Relaxed structures from a DFT study of the reaction GeH4(g) → GeH3* + H* (dissociative adsorption) at the two atoms of one dimer (bare Ge and bare Ge) on clean Ge(001)-2×1, strained by −3.0% in its plane

They can include metastable forms and reference structures, such as a clean host or a free molecule. Learned potentials proposed many of the starting structures, and made any amorphous part.

A slab (Ge113H36), relaxed in r2SCAN+rVV10 with the first 64 atoms held:
149
Lattice="15.5209 0 0 0 15.5209 0 0 0 27.5" pbc="T T F"
H 1.94 0.792 6
H 5.82 0.792 6
H 9.701 0.792 6
H 13.581 0.792 6
H 1.94 3.088 6
H 5.82 3.088 6
H 9.701 3.088 6
H 13.581 3.088 6
H 1.94 4.672 6
H 5.82 4.672 6
H 9.701 4.672 6
H 13.581 4.672 6
H 1.94 6.968 6
H 5.82 6.968 6
H 9.701 6.968 6
H 13.581 6.968 6
H 1.94 8.552 6
H 5.82 8.552 6
H 9.701 8.552 6
H 13.581 8.552 6
H 1.94 10.849 6
H 5.82 10.849 6
H 9.701 10.849 6
H 13.581 10.849 6
H 1.94 12.433 6
H 5.82 12.433 6
H 9.701 12.433 6
H 13.581 12.433 6
H 1.94 14.729 6
H 5.82 14.729 6
H 9.701 14.729 6
H 13.581 14.729 6
Ge 1.94 1.94 7.026
Ge 5.82 1.94 7.026
Ge 9.701 1.94 7.026
Ge 13.581 1.94 7.026
Ge 1.94 5.82 7.026
Ge 5.82 5.82 7.026
Ge 9.701 5.82 7.026
Ge 13.581 5.82 7.026
Ge 1.94 9.701 7.026
Ge 5.82 9.701 7.026
Ge 9.701 9.701 7.026
Ge 13.581 9.701 7.026
Ge 1.94 13.581 7.026
Ge 5.82 13.581 7.026
Ge 9.701 13.581 7.026
Ge 13.581 13.581 7.026
Ge 0 1.94 8.47
Ge 3.88 1.94 8.47
Ge 7.76 1.94 8.47
Ge 11.641 1.94 8.47
Ge 0 5.82 8.47
Ge 3.88 5.82 8.47
Ge 7.76 5.82 8.47
Ge 11.641 5.82 8.47
Ge 0 9.701 8.47
Ge 3.88 9.701 8.47
Ge 7.76 9.701 8.47
Ge 11.641 9.701 8.47
Ge 0 13.581 8.47
Ge 3.88 13.581 8.47
Ge 7.76 13.581 8.47
Ge 11.641 13.581 8.47
Ge 3.94 0 9.916
Ge 7.748 0 9.907
Ge 11.696 0 9.916
Ge 15.506 0.001 9.906
Ge 3.897 3.88 9.908
Ge 7.703 3.881 9.917
Ge 11.654 3.877 9.901
Ge 15.464 3.88 9.913
Ge 3.939 7.76 9.916
Ge 7.746 7.761 9.906
Ge 11.697 7.761 9.912
Ge 15.509 7.761 9.906
Ge 3.896 11.64 9.908
Ge 7.703 11.64 9.917
Ge 11.653 11.643 9.902
Ge 15.463 11.641 9.913
Ge 1.961 0.002 11.272
Ge 9.72 0 11.279
Ge 1.92 3.881 11.273
Ge 9.685 3.876 11.271
Ge 1.962 7.763 11.276
Ge 9.721 7.76 11.27
Ge 1.919 11.639 11.272
Ge 9.683 11.639 11.274
Ge 5.854 0 11.438
Ge 13.611 0 11.435
Ge 5.789 3.885 11.442
Ge 13.546 3.876 11.426
Ge 5.852 7.761 11.437
Ge 13.612 7.76 11.428
Ge 5.789 11.638 11.442
Ge 13.545 11.646 11.426
Ge 1.938 1.941 12.698
Ge 9.697 1.94 12.705
Ge 1.937 5.821 12.699
Ge 9.697 5.815 12.683
Ge 1.936 9.703 12.703
Ge 9.693 9.701 12.693
Ge 1.937 13.581 12.693
Ge 9.697 13.578 12.7
Ge 5.821 1.942 12.923
Ge 13.576 1.941 12.917
Ge 5.82 5.827 12.931
Ge 13.568 5.815 12.904
Ge 5.82 9.696 12.929
Ge 13.567 9.706 12.902
Ge 5.821 13.58 12.925
Ge 13.576 13.581 12.918
Ge 3.81 1.804 14.304
Ge 11.571 1.805 14.308
Ge 0.062 2.077 14.301
Ge 7.826 2.08 14.315
Ge 0.049 5.669 14.289
Ge 7.852 5.687 14.282
Ge 3.804 5.962 14.312
Ge 11.566 5.967 14.289
Ge 3.808 9.565 14.313
Ge 11.568 9.554 14.292
Ge 7.845 9.833 14.293
Ge 0.046 9.852 14.29
Ge 0.064 13.442 14.298
Ge 7.829 13.439 14.313
Ge 3.807 13.723 14.3
Ge 11.569 13.718 14.306
Ge 0.972 0 15.118
Ge 8.741 0 15.128
Ge 2.897 3.881 15.122
Ge 10.664 3.888 15.115
Ge 0.923 7.761 15.091
Ge 2.896 11.646 15.122
Ge 10.665 11.634 15.115
Ge 8.714 7.758 15.215
Ge 3.339 0.001 15.971
Ge 11.111 0 15.976
Ge 0.525 3.88 15.97
Ge 8.298 3.899 15.966
Ge 3.269 7.763 15.961
Ge 11.146 7.759 15.981
Ge 0.524 11.641 15.971
Ge 8.3 11.626 15.97
H 8.112 7.716 17.062
H 5.962 6.487 17.179
H 6.025 9.013 17.37
Ge 6.681 7.698 17.738
H 6.964 7.582 19.227

A slab (Ge113H36), relaxed in r2SCAN+rVV10 with the first 64 atoms held:
149
Lattice="15.5209 0 0 0 15.5209 0 0 0 27.5" pbc="T T F"
H 1.94 0.792 6
H 5.82 0.792 6
H 9.701 0.792 6
H 13.581 0.792 6
H 1.94 3.088 6
H 5.82 3.088 6
H 9.701 3.088 6
H 13.581 3.088 6
H 1.94 4.672 6
H 5.82 4.672 6
H 9.701 4.672 6
H 13.581 4.672 6
H 1.94 6.968 6
H 5.82 6.968 6
H 9.701 6.968 6
H 13.581 6.968 6
H 1.94 8.552 6
H 5.82 8.552 6
H 9.701 8.552 6
H 13.581 8.552 6
H 1.94 10.849 6
H 5.82 10.849 6
H 9.701 10.849 6
H 13.581 10.849 6
H 1.94 12.433 6
H 5.82 12.433 6
H 9.701 12.433 6
H 13.581 12.433 6
H 1.94 14.729 6
H 5.82 14.729 6
H 9.701 14.729 6
H 13.581 14.729 6
Ge 1.94 1.94 7.026
Ge 5.82 1.94 7.026
Ge 9.701 1.94 7.026
Ge 13.581 1.94 7.026
Ge 1.94 5.82 7.026
Ge 5.82 5.82 7.026
Ge 9.701 5.82 7.026
Ge 13.581 5.82 7.026
Ge 1.94 9.701 7.026
Ge 5.82 9.701 7.026
Ge 9.701 9.701 7.026
Ge 13.581 9.701 7.026
Ge 1.94 13.581 7.026
Ge 5.82 13.581 7.026
Ge 9.701 13.581 7.026
Ge 13.581 13.581 7.026
Ge 0 1.94 8.47
Ge 3.88 1.94 8.47
Ge 7.76 1.94 8.47
Ge 11.641 1.94 8.47
Ge 0 5.82 8.47
Ge 3.88 5.82 8.47
Ge 7.76 5.82 8.47
Ge 11.641 5.82 8.47
Ge 0 9.701 8.47
Ge 3.88 9.701 8.47
Ge 7.76 9.701 8.47
Ge 11.641 9.701 8.47
Ge 0 13.581 8.47
Ge 3.88 13.581 8.47
Ge 7.76 13.581 8.47
Ge 11.641 13.581 8.47
Ge 3.939 0 9.915
Ge 7.748 0.001 9.907
Ge 11.697 0 9.915
Ge 15.506 0 9.907
Ge 3.895 3.88 9.907
Ge 7.705 3.881 9.916
Ge 11.656 3.878 9.904
Ge 15.462 3.881 9.914
Ge 3.938 7.76 9.915
Ge 7.747 7.761 9.905
Ge 11.698 7.76 9.913
Ge 15.507 7.761 9.907
Ge 3.894 11.641 9.906
Ge 7.704 11.641 9.916
Ge 11.654 11.642 9.904
Ge 15.461 11.641 9.914
Ge 1.961 0.001 11.274
Ge 9.721 0 11.277
Ge 1.919 3.88 11.272
Ge 9.685 3.878 11.273
Ge 1.961 7.763 11.275
Ge 9.722 7.76 11.27
Ge 1.918 11.639 11.272
Ge 9.684 11.639 11.274
Ge 5.853 0.001 11.436
Ge 13.611 -0.001 11.436
Ge 5.789 3.882 11.436
Ge 13.547 3.881 11.433
Ge 5.852 7.761 11.433
Ge 13.612 7.761 11.432
Ge 5.788 11.641 11.435
Ge 13.546 11.641 11.434
Ge 1.938 1.941 12.699
Ge 9.7 1.94 12.702
Ge 1.936 5.82 12.696
Ge 9.698 5.817 12.689
Ge 1.938 9.703 12.703
Ge 9.699 9.7 12.692
Ge 1.938 13.579 12.696
Ge 9.699 13.579 12.699
Ge 5.82 1.942 12.921
Ge 13.578 1.94 12.917
Ge 5.821 5.823 12.922
Ge 13.571 5.821 12.916
Ge 5.819 9.7 12.918
Ge 13.57 9.701 12.916
Ge 5.82 13.582 12.922
Ge 13.576 13.58 12.921
Ge 3.811 1.807 14.304
Ge 11.573 1.804 14.307
Ge 0.064 2.077 14.302
Ge 7.827 2.078 14.309
Ge 0.06 5.677 14.299
Ge 7.845 5.684 14.281
Ge 3.809 5.96 14.301
Ge 11.563 5.972 14.299
Ge 3.813 9.567 14.306
Ge 11.565 9.554 14.303
Ge 0.058 9.842 14.301
Ge 7.84 9.839 14.278
Ge 0.066 13.44 14.301
Ge 7.828 13.443 14.307
Ge 3.809 13.723 14.301
Ge 11.569 13.717 14.308
Ge 8.742 0 15.127
Ge 2.898 3.884 15.121
Ge 10.666 3.887 15.115
Ge 0.959 7.76 15.114
Ge 2.901 11.645 15.123
Ge 10.657 11.635 15.118
Ge 0.973 15.519 15.118
Ge 8.692 7.763 15.205
Ge 3.341 0.003 15.97
Ge 11.111 0.001 15.976
Ge 0.53 3.88 15.972
Ge 8.299 3.891 15.962
Ge 3.325 7.762 15.963
Ge 11.117 7.762 15.991
Ge 0.529 11.64 15.975
Ge 8.287 11.625 15.96
H 7.823 7.889 16.946
H 5.97 6.321 17.477
Ge 6.971 7.264 18.112
H 6.313 8.453 18.787
H 7.962 6.551 19.015

A slab (Ge113H36), relaxed in r2SCAN+rVV10 with the first 64 atoms held:
149
Lattice="15.5209 0 0 0 15.5209 0 0 0 27.5" pbc="T T F"
H 1.94 0.792 6
H 5.82 0.792 6
H 9.701 0.792 6
H 13.581 0.792 6
H 1.94 3.088 6
H 5.82 3.088 6
H 9.701 3.088 6
H 13.581 3.088 6
H 1.94 4.672 6
H 5.82 4.672 6
H 9.701 4.672 6
H 13.581 4.672 6
H 1.94 6.968 6
H 5.82 6.968 6
H 9.701 6.968 6
H 13.581 6.968 6
H 1.94 8.552 6
H 5.82 8.552 6
H 9.701 8.552 6
H 13.581 8.552 6
H 1.94 10.849 6
H 5.82 10.849 6
H 9.701 10.849 6
H 13.581 10.849 6
H 1.94 12.433 6
H 5.82 12.433 6
H 9.701 12.433 6
H 13.581 12.433 6
H 1.94 14.729 6
H 5.82 14.729 6
H 9.701 14.729 6
H 13.581 14.729 6
Ge 1.94 1.94 7.026
Ge 5.82 1.94 7.026
Ge 9.701 1.94 7.026
Ge 13.581 1.94 7.026
Ge 1.94 5.82 7.026
Ge 5.82 5.82 7.026
Ge 9.701 5.82 7.026
Ge 13.581 5.82 7.026
Ge 1.94 9.701 7.026
Ge 5.82 9.701 7.026
Ge 9.701 9.701 7.026
Ge 13.581 9.701 7.026
Ge 1.94 13.581 7.026
Ge 5.82 13.581 7.026
Ge 9.701 13.581 7.026
Ge 13.581 13.581 7.026
Ge 0 1.94 8.47
Ge 3.88 1.94 8.47
Ge 7.76 1.94 8.47
Ge 11.641 1.94 8.47
Ge 0 5.82 8.47
Ge 3.88 5.82 8.47
Ge 7.76 5.82 8.47
Ge 11.641 5.82 8.47
Ge 0 9.701 8.47
Ge 3.88 9.701 8.47
Ge 7.76 9.701 8.47
Ge 11.641 9.701 8.47
Ge 0 13.581 8.47
Ge 3.88 13.581 8.47
Ge 7.76 13.581 8.47
Ge 11.641 13.581 8.47
Ge 3.932 -0.001 9.915
Ge 7.742 0 9.909
Ge 11.693 0 9.918
Ge 15.502 0 9.911
Ge 3.907 3.88 9.907
Ge 7.707 3.881 9.916
Ge 11.658 3.878 9.903
Ge 15.475 3.88 9.914
Ge 3.941 7.76 9.913
Ge 7.736 7.76 9.909
Ge 11.681 7.76 9.905
Ge 15.512 7.761 9.906
Ge 3.907 11.641 9.906
Ge 7.704 11.641 9.915
Ge 11.657 11.643 9.903
Ge 15.473 11.641 9.914
Ge 1.956 0 11.279
Ge 9.716 0.002 11.282
Ge 1.932 3.878 11.272
Ge 9.69 3.881 11.274
Ge 1.965 7.76 11.273
Ge 9.716 7.761 11.273
Ge 1.932 11.643 11.27
Ge 9.687 11.642 11.269
Ge 5.844 -0.001 11.437
Ge 13.604 0 11.444
Ge 5.796 3.895 11.446
Ge 13.554 3.872 11.427
Ge 5.843 7.76 11.446
Ge 13.596 7.762 11.411
Ge 5.795 11.626 11.446
Ge 13.552 11.651 11.427
Ge 1.935 1.942 12.703
Ge 9.687 1.944 12.707
Ge 1.935 5.815 12.691
Ge 9.63 5.82 12.691
Ge 1.937 9.706 12.687
Ge 9.623 9.705 12.684
Ge 1.932 13.578 12.7
Ge 9.683 13.578 12.699
Ge 5.809 1.943 12.916
Ge 13.575 1.945 12.929
Ge 5.839 5.825 12.948
Ge 13.6 5.827 12.894
Ge 5.835 9.695 12.945
Ge 13.597 9.697 12.892
Ge 5.806 13.577 12.918
Ge 13.574 13.578 12.932
Ge 3.806 1.804 14.31
Ge 11.563 1.8 14.314
Ge 0.064 2.077 14.311
Ge 7.808 2.083 14.312
Ge 0.081 5.679 14.285
Ge 7.849 5.814 14.35
Ge 11.582 5.823 14.28
Ge 3.805 5.969 14.299
Ge 3.805 9.547 14.299
Ge 7.845 9.704 14.348
Ge 11.571 9.713 14.265
Ge 0.083 9.836 14.277
Ge 0.063 13.436 14.314
Ge 7.809 13.438 14.308
Ge 3.8 13.711 14.308
Ge 11.556 13.733 14.307
Ge 8.717 0 15.12
Ge 10.553 3.828 15.148
Ge 2.9 3.889 15.119
Ge 2.896 11.625 15.12
Ge 10.547 11.706 15.144
Ge 0.976 15.518 15.128
Ge 0.934 7.76 15.203
Ge 10.437 7.769 15.153
Ge 8.099 7.761 15.92
Ge 11.087 0.003 15.977
Ge 0.528 3.888 15.969
Ge 8.2 3.924 15.961
Ge 3.357 7.758 15.995
Ge 0.524 11.619 15.968
Ge 8.196 11.598 15.957
Ge 3.344 15.518 15.976
H 13.355 8.692 16.807
H 0.141 7.795 17.037
H 13.737 6.273 17.379
Ge 14.195 7.702 17.598
H 14.29 8.069 19.069
